Computed properties of TaVCSi (P-3m1)

This crystal was derived from TiVCSi (P-3m1; itself a constructed crystal) by replacing Ti by Ta.

r2SCAN: meta-GGA DFT (our DFT code), gave the structure
PBEsol: plane-wave DFT (our DFT code), relaxed for itself

Computing times, on virtual CPUs of a shared AMD EPYC server
Method | k-points | One run
r2SCAN (our DFT code) | 15×15×3 | 37 s on 1 CPU
PBEsol (our DFT code) | 15×15×3 | 31 s on 1 CPU
rSCAN (GPAW) | 15×15×3 | not given
rMS-RPBEl (VASP) | 15×15×3 | not given
HSE06 (our DFT code) | 12×12×3 | 1.8 min on 4 CPUs
HISS (our DFT code) | 12×12×3 | 69 s on 4 CPUs
One run is the wall time to compute the 8-atom cell from scratch, at fixed geometry with those k-points, plus any analysis of its bands, orbitals and charges, which differs between methods.

The formation energy's elemental references include diamond-cubic C. The resistivity is only the part that phonons cause in a perfect, ordered crystal, by the Boltzmann equation with harmonic phonons and no thermal expansion. In tests, half of 74 compounds measured 1.1 to 2 times r2SCAN's value, or 1.2 to 2.1 times PBEsol's, in part from their defects. A quarter measured more, carbides often several times as much, and a few about a third less than was computed. Spin-orbit coupling is left out, and can matter with Ta: in tests with Ta, W, Re, Ir and Pt, leaving it out put the resistivity 4 to 36% low. The mean over directions is the inverse of the mean conductivity, and is near a polycrystal's value.

{"space_group": "P-3m1 (No. 164)", "abc_angstrom": [3.088, 3.088, 12.099], "angles": [90, 90, 120], "sites": [["C", "1a", 0, 0, 0], ["C", "1b", 0, 0, 0.5], ["Si", "2d", 0.6667, 0.3333, 0.266], ["Ta", "2d", 0.3333, 0.6667, 0.103], ["V", "2d", 0.3333, 0.6667, 0.412]]}

At 0 K, r2SCAN finds no imaginary vibration in a supercell of 400 atoms.

Property | Method and value
Formation energy (eV/atom) | r2SCAN gives −0.569, PBEsol gives −0.590
Volume per atom (Å³) | r2SCAN gives 12.49, PBEsol gives 12.31
Resistivity from phonons at 300 K (mean over directions), in μΩ cm | r2SCAN gives 22.5, PBEsol gives 24.5
Bulk modulus (GPa) | PBEsol gives 224

It has no band gap in r2SCAN, and the states at the Fermi level are mainly V d and Ta d. It has none in HSE06 or HISS either.